Relaxed structures from a DFT study of these cases:
- Rh on Ti's site in TiSi2 (Fddd)
- Rh on Si's site in TiSi2 (Fddd)

They can include metastable forms and reference structures, such as a clean host or a free molecule. Learned potentials proposed many of the starting structures, and made any amorphous part.

A periodic cell (RhSi128Ti63), relaxed in r2SCAN:
192
Lattice="9.5576 8.2293 8.5228 -9.5576 -8.2293 8.5228 9.5576 -8.2293 -8.5228" pbc="T T T"
Si 8.365 -8.945 -6.395
Si 4.777 -11.007 -4.254
Si 7.168 -9.563 -4.262
Ti 9.557 -8.228 -4.259
Si 7.168 -6.891 -4.267
Si 4.786 -5.448 -4.265
Si 9.557 -5.427 -4.256
Ti 11.943 -4.136 -4.251
Si 3.584 -13.064 -2.127
Ti 3.572 -10.279 -2.121
Si 5.974 -8.945 -2.137
Si 3.587 -7.506 -2.141
Si 8.365 -7.503 -2.13
Ti 5.978 -6.172 -2.132
Ti 10.756 -6.166 -2.134
Si 3.59 -4.828 -2.136
Si 8.363 -4.834 -2.134
Si 13.145 -4.838 -2.121
Si 5.982 -3.389 -2.137
Si 10.756 -3.381 -2.13
Ti 13.129 -2.065 -2.14
Si 2.39 -13.657 -0.005
Ti 4.755 -12.324 0.017
Si 2.387 -11.046 0.027
Si 4.776 -9.577 -0.008
Si 0.003 -9.527 0.027
Ti 2.386 -8.208 -0.01
Ti 7.164 -8.225 -0.003
Si 4.775 -6.882 -0.007
Si 9.559 -6.893 -0.002
Si 11.947 -5.456 0.002
Si 2.393 -5.44 -0.01
Si 7.169 -5.447 -0.001
Ti 4.781 -4.111 -0.005
Ti 9.558 -4.115 0.001
Si 2.391 -2.772 -0.001
Si 7.17 -2.778 -0.008
Si 11.953 -2.782 0.004
Si 4.779 -1.334 0
Si 9.552 -1.333 0.004
Si 14.335 -1.337 -0.008
Ti 7.165 0.002 0.004
Ti 11.947 0 0.001
Ti 16.724 -0.004 -0.005
Ti -1.187 -14.402 2.126
Si 1.195 -13.141 2.131
Si -1.236 -11.67 2.099
Rh 1.195 -10.287 2.131
Ti 5.959 -10.287 2.131
Si 3.625 -8.903 2.099
Si 8.357 -8.948 2.128
Si 5.973 -7.5 2.129
Si 1.195 -7.432 2.131
Ti -1.187 -6.171 2.135
Ti 3.576 -6.171 2.126
Ti 8.361 -6.172 2.129
Si 1.195 -4.824 2.131
Si 5.971 -4.839 2.126
Si 10.752 -4.832 2.131
Si -1.193 -3.399 2.134
Si 3.582 -3.399 2.127
Si 8.362 -3.394 2.13
Si 13.142 -3.394 2.132
Ti 1.195 -2.057 2.131
Ti 5.976 -2.057 2.131
Ti 10.752 -2.057 2.131
Ti 15.529 -2.057 2.131
Si 3.582 -0.716 2.134
Si 8.362 -0.72 2.132
Si 13.142 -0.72 2.13
Si 1.195 0.71 2.131
Si 5.971 0.725 2.135
Si 10.752 0.718 2.131
Si 15.533 0.725 2.126
Ti 3.576 2.057 2.135
Ti 8.361 2.058 2.132
Si 3.625 -11.67 2.163
Si -1.236 -8.903 2.163
Ti -2.366 -12.324 4.245
Si 0.003 -11.046 4.235
Si 2.387 -9.527 4.235
Ti 4.755 -8.249 4.245
Si 4.776 -10.997 4.27
Si -2.386 -9.577 4.27
Si 7.169 -9.568 4.255
Ti -4.775 -8.225 4.265
Ti 0.004 -8.208 4.271
Si -2.386 -6.882 4.269
Si 2.39 -6.917 4.267
Si 7.161 -6.895 4.258
Si 4.779 -5.453 4.255
Si 9.558 -5.456 4.26
Si -4.78 -5.447 4.263
Si -0.003 -5.44 4.271
Ti -2.391 -4.111 4.267
Ti 2.39 -4.116 4.264
Ti 7.165 -4.116 4.257
Ti 11.947 -4.115 4.261
Si -0.002 -2.772 4.263
Si 4.779 -2.781 4.261
Si 9.552 -2.782 4.257
Si 2.391 -1.342 4.263
Si 7.17 -1.337 4.269
Si 11.953 -1.333 4.257
Ti 4.781 -0.004 4.267
Ti 9.558 0 4.261
Ti 14.339 0.002 4.257
Si 2.393 1.326 4.271
Si 7.169 1.332 4.263
Si 11.947 1.341 4.26
Si 4.775 2.768 4.269
Si 9.559 2.779 4.263
Ti 7.164 4.111 4.265
Ti -5.971 -10.284 6.39
Ti -1.182 -10.279 6.382
Si 1.191 -8.963 6.392
Si 5.965 -8.955 6.386
Si -3.584 -8.945 6.398
Si -5.976 -7.503 6.392
Si -1.198 -7.506 6.402
Si 3.584 -7.51 6.389
Si 8.357 -7.516 6.387
Ti -3.589 -6.172 6.394
Ti 1.191 -6.178 6.389
Ti 5.969 -6.172 6.391
Ti 10.749 -6.166 6.395
Si -1.2 -4.828 6.398
Si 3.582 -4.841 6.393
Si 8.36 -4.838 6.382
Si -3.592 -3.389 6.398
Si 1.195 -3.394 6.395
Si 5.973 -3.399 6.386
Si 10.748 -3.381 6.392
Ti -1.197 -2.054 6.395
Ti 3.587 -2.06 6.395
Ti 8.375 -2.065 6.402
Si 1.194 -0.72 6.395
Si 5.982 -0.726 6.398
Si 10.756 -0.734 6.392
Si 3.59 0.714 6.398
Si 8.363 0.72 6.395
Ti 5.978 2.057 6.394
Ti 10.756 2.051 6.395
Si 8.365 3.389 6.392
Si 5.974 4.83 6.398
Si 10.752 4.835 6.39
Ti 8.36 6.169 6.39
Ti -7.168 -8.228 8.521
Si -4.778 -6.891 8.529
Si 0 -6.888 8.525
Si 4.778 -6.897 8.522
Si 9.554 -6.904 8.513
Si 2.388 -5.451 8.521
Si 7.172 -5.462 8.515
Si -2.397 -5.448 8.526
Ti -0.002 -4.113 8.525
Ti 4.783 -4.119 8.52
Ti 9.561 -4.136 8.513
Si -2.388 -2.775 8.529
Si 2.39 -2.78 8.525
Si 7.171 -2.767 8.514
Si -0.001 -1.335 8.525
Si 4.778 -1.339 8.529
Ti 2.392 -0.002 8.525
Ti 7.192 -0.019 8.54
Si 4.786 1.334 8.526
Si 9.557 1.313 8.518
Si 7.168 2.777 8.529
Ti 4.782 4.113 8.527
Ti 9.557 4.113 8.521
Si 7.168 5.449 8.523
Si 9.556 6.887 8.521
Ti 3.586 -6.172 10.652
Si -3.585 -4.844 10.655
Si 1.195 -4.835 10.654
Si 5.974 -4.844 10.652
Si -1.2 -3.395 10.656
Si 3.59 -3.395 10.651
Ti 1.195 -2.057 10.654
Ti 5.988 -2.057 10.654
Si 3.59 -0.719 10.656
Si 1.195 0.72 10.654
Si 5.974 0.729 10.655
Ti 3.586 2.057 10.655
Si 5.976 3.39 10.658
Ti 2.392 -4.113 12.782
Si -0.001 -2.78 12.782
Si 4.778 -2.775 12.778
Si 2.39 -1.335 12.782
Ti -0.002 -0.002 12.782
Si 2.388 1.336 12.786
Si 1.195 -0.72 14.912

A periodic cell (RhSi127Ti64), relaxed in r2SCAN:
192
Lattice="9.5576 8.2293 8.5228 -9.5576 -8.2293 8.5228 9.5576 -8.2293 -8.5228" pbc="T T T"
Si 8.425 -8.916 -6.411
Ti 8.363 -6.18 -6.392
Si 7.17 -9.565 -4.27
Ti 4.779 -8.229 -4.261
Si 7.165 -6.904 -4.253
Si 9.578 -5.473 -4.25
Ti 7.163 -4.115 -4.258
Ti 9.541 -8.24 -4.198
Si 3.585 -13.058 -2.132
Ti 3.585 -10.288 -2.132
Si 5.972 -8.95 -2.129
Si 3.583 -7.508 -2.129
Si 8.349 -7.491 -2.098
Ti 5.97 -6.169 -2.128
Ti 10.748 -6.171 -2.103
Si 3.583 -4.83 -2.127
Si 8.362 -4.829 -2.129
Si 13.136 -4.839 -2.131
Si 5.974 -3.393 -2.124
Si 10.749 -3.397 -2.13
Ti 8.362 -2.058 -2.13
Si 0.04 -15.123 -0.011
Si 2.369 -13.702 -0.011
Ti 0.001 -12.338 0.005
Si 2.389 -11.004 0
Si 0.001 -9.565 0.003
Si 4.775 -9.568 0
Ti 2.388 -8.229 0.001
Ti 7.163 -8.232 0.009
Si 4.777 -6.897 0.002
Si 9.554 -6.893 0.014
Si 2.391 -5.457 0.001
Si 7.166 -5.45 0.003
Si 11.949 -5.45 0.009
Ti 0 -4.124 -0.001
Ti 4.776 -4.112 0.005
Ti 9.555 -4.116 0.003
Si 2.39 -2.779 -0.002
Si 7.166 -2.774 0.005
Si 11.945 -2.777 -0.001
Si 4.777 -1.335 0.009
Si 9.557 -1.336 0
Si 14.332 -1.341 -0.003
Ti 7.168 0.001 0
Ti 11.946 -0.001 0
Ti 16.725 -0.005 -0.004
Si 1.195 -13.154 2.131
Si -1.188 -11.633 2.138
Si 3.577 -11.633 2.123
Ti 1.195 -10.29 2.131
Ti 5.973 -10.288 2.128
Si 8.362 -8.95 2.131
Si -1.192 -8.949 2.129
Si 3.582 -8.949 2.132
Si 1.195 -7.507 2.131
Si 5.972 -7.507 2.135
Ti -1.194 -6.177 2.128
Ti 3.584 -6.177 2.133
Ti 8.359 -6.17 2.132
Si 1.195 -4.839 2.131
Si 5.973 -4.835 2.132
Si 10.752 -4.831 2.131
Si -1.198 -3.386 2.128
Si 3.587 -3.386 2.134
Si 8.362 -3.394 2.133
Si 13.143 -3.394 2.129
Ti 1.195 -2.07 2.131
Ti 5.97 -2.053 2.137
Ti 10.752 -2.054 2.131
Ti 15.535 -2.053 2.125
Si 8.362 -0.72 2.132
Si 13.142 -0.72 2.13
Rh 1.195 0.718 2.131
Si 5.973 0.713 2.129
Si 10.752 0.721 2.131
Si 15.532 0.713 2.132
Ti 3.584 2.049 2.13
Ti 8.363 2.057 2.131
Ti 13.142 2.057 2.131
Si 3.522 -0.687 2.15
Ti 2.388 -12.338 4.257
Si -4.78 -11.009 4.265
Si 0 -11.004 4.262
Si 4.777 -11.006 4.255
Si -2.386 -9.568 4.261
Si 2.388 -9.565 4.258
Si 7.165 -9.565 4.258
Ti 0.001 -8.229 4.261
Ti 4.776 -8.227 4.262
Ti 9.553 -8.228 4.252
Si -2.388 -6.897 4.259
Si 2.389 -6.895 4.264
Si 7.169 -6.892 4.263
Si -0.001 -5.457 4.26
Si -4.777 -5.45 4.258
Si 4.779 -5.448 4.263
Si 9.555 -5.45 4.253
Ti -2.387 -4.112 4.257
Ti 2.39 -4.124 4.262
Ti 7.167 -4.115 4.264
Ti 11.95 -4.116 4.258
Si -0.001 -2.779 4.263
Si 4.781 -2.782 4.267
Si 9.559 -2.777 4.263
Si 14.338 -2.774 4.257
Si 2.387 -1.338 4.272
Si 7.173 -1.341 4.264
Si 11.948 -1.336 4.262
Ti 4.779 -0.005 4.266
Ti 9.558 -0.001 4.262
Si 2.349 1.336 4.272
Si 7.169 1.34 4.26
Si 11.946 1.338 4.262
Si 4.777 2.776 4.261
Si 9.558 2.777 4.261
Si 14.331 2.777 4.264
Ti 11.945 4.117 4.264
Ti -5.977 -10.277 6.392
Ti 3.582 -10.29 6.386
Si -3.582 -8.95 6.39
Si 1.194 -8.951 6.392
Si 5.972 -8.951 6.388
Si -5.96 -7.491 6.359
Si -1.193 -7.508 6.391
Si 3.585 -7.511 6.394
Si 8.368 -7.502 6.388
Ti -3.581 -6.169 6.39
Ti 1.196 -6.171 6.392
Ti 5.975 -6.173 6.393
Ti 10.756 -6.171 6.364
Si -1.193 -4.83 6.389
Si 3.586 -4.836 6.395
Si 8.368 -4.839 6.393
Si -3.584 -3.393 6.385
Si 1.201 -3.396 6.391
Si 5.975 -3.396 6.394
Si 10.756 -3.397 6.391
Ti 3.588 -2.058 6.396
Ti 8.365 -2.06 6.398
Ti -1.191 -2.048 6.392
Si 1.208 -0.718 6.421
Si 5.975 -0.722 6.396
Si 10.753 -0.722 6.393
Si 3.579 0.728 6.396
Si 8.362 0.718 6.39
Ti 5.972 2.056 6.392
Ti 10.751 2.059 6.393
Si 8.361 3.393 6.39
Si 5.972 4.833 6.39
Si 10.746 4.834 6.393
Ti -7.152 -8.24 8.46
Si -4.775 -6.904 8.515
Si 0.001 -6.892 8.522
Si 4.778 -6.89 8.524
Si -2.384 -5.452 8.52
Si 2.389 -5.452 8.524
Si 7.17 -5.453 8.523
Ti -4.774 -4.115 8.519
Ti 0.002 -4.112 8.52
Ti 4.781 -4.115 8.526
Si -2.388 -2.78 8.519
Si 2.392 -2.777 8.527
Si 7.169 -2.777 8.529
Si 0 -1.338 8.53
Si 4.782 -1.335 8.526
Ti 2.394 0.001 8.532
Ti 7.171 0.003 8.522
Si 4.778 1.337 8.522
Si 9.558 1.334 8.521
Si 7.168 2.781 8.522
Ti 4.78 4.115 8.521
Si 7.166 5.448 8.517
Si 9.56 6.891 8.512
Si -3.576 -4.83 10.649
Si 5.975 0.722 10.65
Si 1.195 -4.835 10.654
Si 5.966 -4.83 10.658
Si -1.196 -3.396 10.651
Si 3.585 -3.396 10.656
Ti 1.195 -2.058 10.654
Ti 5.974 -2.059 10.656
Si 3.585 -0.721 10.653
Si 1.195 0.719 10.654
Ti 3.588 2.059 10.652
Si 5.974 3.394 10.652
Ti -2.391 -4.115 12.781
Si -0.003 -2.777 12.78
Si 2.39 -1.338 12.777
Ti 4.784 -0.003 12.775
Si 2.393 1.337 12.77
Ti -1.198 -2.058 14.911
Si 1.181 -0.718 14.886
